Relaxed crystal structures

MoN2 (P-6m2), relaxed in HSE06:
{"group": "P-6m2", "cell": {"a": 2.885, "c": 3.848}, "sites": [["Mo", "1a", 0, 0, 0], ["N", "2h", "1/3", "2/3", 0.32]]}

Cs2Mo3O10 (C2/c), relaxed in HSE06:
{"group": "C2/c", "cell": {"a": 14.795, "b": 8.675, "c": 9.47, "beta": 97.05}, "sites": [["Cs", "8f", 0.1779, 0.5825, 0.1625], ["Mo", "4e", 0, 0.2658, 0.25], ["Mo", "8f", 0.1021, 0.0676, 0.0234], ["O", "8f", 0.9764, 0.0699, 0.0942], ["O", "8f", 0.1127, 0.2054, 0.1819], ["O", "8f", 0.1344, 0.1858, 0.8959], ["O", "8f", 0.1898, 0.9437, 0.0759], ["O", "8f", 0.0473, 0.3881, 0.3784]]}

AgInMo2O8 (P2/c), relaxed in HSE06:
{"group": "P2/c", "cell": {"a": 10.338, "b": 5.88, "c": 4.989, "beta": 90.41}, "sites": [["Ag", "2f", 0.5, 0.7039, 0.25], ["In", "2e", 0, 0.6913, 0.25], ["Mo", "4g", 0.2373, 0.1832, 0.2437], ["O", "4g", 0.3474, 0.3625, 0.3826], ["O", "4g", 0.115, 0.623, 0.6022], ["O", "4g", 0.3264, 0.0942, 0.9474], ["O", "4g", 0.1302, 0.1029, 0.5462]]}

Ag2In2Mo9Se11 (C2/c), relaxed in HSE06:
{"group": "C2/c", "cell": {"a": 17.487, "b": 10.148, "c": 13.158, "beta": 116.09}, "sites": [["Ag", "8f", 0.2687, 0.4527, 0.2484], ["In", "8f", 0.1613, 0.7689, 0.8725], ["Mo", "8f", 0.0574, 0.8947, 0.4368], ["Mo", "8f", 0.1366, 0.6813, 0.4364], ["Mo", "8f", 0.99, 0.6697, 0.437], ["Mo", "4e", 0, 0.5953, 0.25], ["Mo", "8f", 0.0773, 0.8266, 0.2502], ["Se", "4e", 0, 0.0446, 0.25], ["Se", "8f", 0.1468, 0.6032, 0.2499], ["Se", "8f", 0.2052, 0.9153, 0.4382], ["Se", "8f", 0.0709, 0.4518, 0.4317], ["Se", "8f", 0.9063, 0.8809, 0.4379], ["Se", "8f", 0.119, 0.7481, 0.6112]]}

Cu2In2Mo9Se11 (C2/c), relaxed in HSE06:
{"group": "C2/c", "cell": {"a": 16.765, "b": 10.043, "c": 13.15, "beta": 114.45}, "sites": [["Cu", "8f", 0.2797, 0.4679, 0.2534], ["In", "8f", 0.175, 0.7542, 0.8636], ["Mo", "8f", 0.0562, 0.8986, 0.4337], ["Mo", "8f", 0.1385, 0.6823, 0.4343], ["Mo", "8f", 0.9857, 0.6707, 0.4346], ["Mo", "4e", 0, 0.5931, 0.25], ["Mo", "8f", 0.08, 0.827, 0.249], ["Se", "4e", 0, 0.0478, 0.25], ["Se", "8f", 0.1547, 0.5998, 0.2501], ["Se", "8f", 0.208, 0.9214, 0.429], ["Se", "8f", 0.0717, 0.4508, 0.4293], ["Se", "8f", 0.8969, 0.8836, 0.4333], ["Se", "8f", 0.1156, 0.7513, 0.605]]}

Na2In2Mo9Se11 (C2/c), relaxed in HSE06:
{"group": "C2/c", "cell": {"a": 18.312, "b": 10.283, "c": 13.124, "beta": 118.13}, "sites": [["Na", "8f", 0.2544, 0.4375, 0.2407], ["In", "8f", 0.1502, 0.7804, 0.8953], ["Mo", "8f", 0.0595, 0.8927, 0.4413], ["Mo", "8f", 0.1351, 0.6822, 0.4415], ["Mo", "8f", 0.9941, 0.672, 0.4397], ["Mo", "4e", 0, 0.5987, 0.25], ["Mo", "8f", 0.0736, 0.8262, 0.2517], ["Se", "4e", 0, 0.042, 0.25], ["Se", "8f", 0.1406, 0.6083, 0.2523], ["Se", "8f", 0.2021, 0.91, 0.4408], ["Se", "8f", 0.0695, 0.4554, 0.4359], ["Se", "8f", 0.9127, 0.8833, 0.4346], ["Se", "8f", 0.1214, 0.7501, 0.62]]}

Tl2Ag2Mo9Se11 (C2/c), relaxed in HSE06:
{"group": "C2/c", "cell": {"a": 17.449, "b": 10.178, "c": 13.244, "beta": 115.91}, "sites": [["Ag", "8f", 0.2726, 0.462, 0.2493], ["Tl", "8f", 0.1631, 0.7624, 0.8643], ["Mo", "8f", 0.0571, 0.8952, 0.4352], ["Mo", "8f", 0.1363, 0.6819, 0.4351], ["Mo", "8f", 0.9894, 0.6707, 0.4355], ["Mo", "4e", 0, 0.5956, 0.25], ["Mo", "8f", 0.0775, 0.8267, 0.2501], ["Se", "4e", 0, 0.0432, 0.25], ["Se", "8f", 0.1474, 0.6039, 0.2502], ["Se", "8f", 0.2056, 0.9148, 0.4376], ["Se", "8f", 0.0698, 0.454, 0.4318], ["Se", "8f", 0.9063, 0.8817, 0.4374], ["Se", "8f", 0.1183, 0.7489, 0.6075]]}

Au2In2Mo9Se11 (C2/c), relaxed in HSE06:
{"group": "C2/c", "cell": {"a": 17.062, "b": 10.092, "c": 13.221, "beta": 114.34}, "sites": [["Au", "8f", 0.2789, 0.4668, 0.2573], ["In", "8f", 0.18, 0.7532, 0.8567], ["Mo", "8f", 0.0555, 0.8968, 0.4324], ["Mo", "8f", 0.1366, 0.6814, 0.4324], ["Mo", "8f", 0.9869, 0.6691, 0.4345], ["Mo", "4e", 0, 0.5929, 0.25], ["Mo", "8f", 0.0795, 0.8281, 0.2491], ["Se", "4e", 0, 0.0457, 0.25], ["Se", "8f", 0.1501, 0.6026, 0.2483], ["Se", "8f", 0.2069, 0.9166, 0.4356], ["Se", "8f", 0.071, 0.4506, 0.4286], ["Se", "8f", 0.9042, 0.8809, 0.4414], ["Se", "8f", 0.1145, 0.75, 0.6022]]}

Ag2In2Mo9S11 (C2/c), relaxed in HSE06:
{"group": "C2/c", "cell": {"a": 16.863, "b": 9.77, "c": 12.788, "beta": 115.86}, "sites": [["Ag", "8f", 0.2684, 0.4689, 0.2506], ["In", "8f", 0.1572, 0.7632, 0.8655], ["Mo", "8f", 0.0588, 0.9004, 0.4398], ["Mo", "8f", 0.1402, 0.6786, 0.4395], ["Mo", "8f", 0.9884, 0.6678, 0.4396], ["Mo", "4e", 0, 0.5895, 0.25], ["Mo", "8f", 0.0797, 0.8292, 0.2499], ["S", "4e", 0, 0.0408, 0.25], ["S", "8f", 0.1447, 0.6053, 0.2503], ["S", "8f", 0.2032, 0.9111, 0.4352], ["S", "8f", 0.07, 0.4558, 0.4319], ["S", "8f", 0.9086, 0.881, 0.4355], ["S", "8f", 0.117, 0.7485, 0.6049]]}

NaTl2AgMo9Se11 (Cc), relaxed in HSE06:
{"group": "Cc", "cell": {"a": 17.857, "b": 10.259, "c": 13.205, "beta": 117.13}, "sites": [["Ag", "4a", 0.2669, 0.4505, 0.2449], ["Na", "4a", 0.7492, 0.4245, 0.2618], ["Tl", "4a", 0.1572, 0.7691, 0.8729], ["Tl", "4a", 0.8478, 0.7753, 0.6236], ["Mo", "4a", 0.0587, 0.8912, 0.4404], ["Mo", "4a", 0.9424, 0.8966, 0.0641], ["Mo", "4a", 0.1355, 0.6798, 0.4383], ["Mo", "4a", 0.8642, 0.6851, 0.0614], ["Mo", "4a", 0.9912, 0.6693, 0.4364], ["Mo", "4a", 0.0087, 0.6743, 0.0628], ["Mo", "4a", -0.0001, 0.598, 0.249], ["Mo", "4a", 0.0758, 0.8262, 0.2523], ["Mo", "4a", 0.9244, 0.8268, 0.2498], ["Se", "4a", 0.0014, 0.0414, 0.2535], ["Se", "4a", 0.1452, 0.6047, 0.251], ["Se", "4a", 0.8557, 0.6083, 0.2466], ["Se", "4a", 0.2034, 0.91, 0.4402], ["Se", "4a", 0.7955, 0.9147, 0.0608], ["Se", "4a", 0.0683, 0.4534, 0.432], ["Se", "4a", 0.9296, 0.4589, 0.0634], ["Se", "4a", 0.9086, 0.8801, 0.4368], ["Se", "4a", 0.0908, 0.8858, 0.0678], ["Se", "4a", 0.12, 0.7436, 0.6142], ["Se", "4a", 0.8816, 0.756, 0.8875]]}

NaTl2AgMo9Se11 (P-1), relaxed in HSE06:
{"group": "P-1", "cell": {"a": 10.177, "b": 10.469, "c": 13.182, "alpha": 113.08, "beta": 113.62, "gamma": 59.7}, "sites": [["Ag", "2i", 0.811, 0.7261, 0.2429], ["Na", "2i", 0.3026, 0.1845, 0.2553], ["Tl", "2i", 0.3841, 0.9215, 0.8794], ["Tl", "2i", 0.0713, 0.6189, 0.6271], ["Mo", "2i", 0.1639, 0.9493, 0.4372], ["Mo", "2i", 0.0451, 0.8336, 0.0601], ["Mo", "2i", 0.4566, 0.8158, 0.4393], ["Mo", "2i", 0.1797, 0.5495, 0.0621], ["Mo", "2i", 0.3188, 0.6649, 0.4375], ["Mo", "2i", 0.3372, 0.6787, 0.0622], ["Mo", "2i", 0.4038, 0.5994, 0.2515], ["Mo", "2i", 0.2512, 0.8974, 0.25], ["Mo", "2i", 0.0945, 0.7521, 0.2481], ["Se", "2i", 0.9575, 0.0384, 0.249], ["Se", "2i", 0.5453, 0.7457, 0.2518], ["Se", "2i", 0.2452, 0.4703, 0.2492], ["Se", "2i", 0.2933, 0.1075, 0.4359], ["Se", "2i", 0.8762, 0.7087, 0.0567], ["Se", "2i", 0.6168, 0.5272, 0.4377], ["Se", "2i", 0.4757, 0.391, 0.0686], ["Se", "2i", 0.0223, 0.7945, 0.4359], ["Se", "2i", 0.209, 0.9677, 0.0644], ["Se", "2i", 0.3708, 0.8668, 0.614], ["Se", "2i", 0.1272, 0.6284, 0.8853]]}
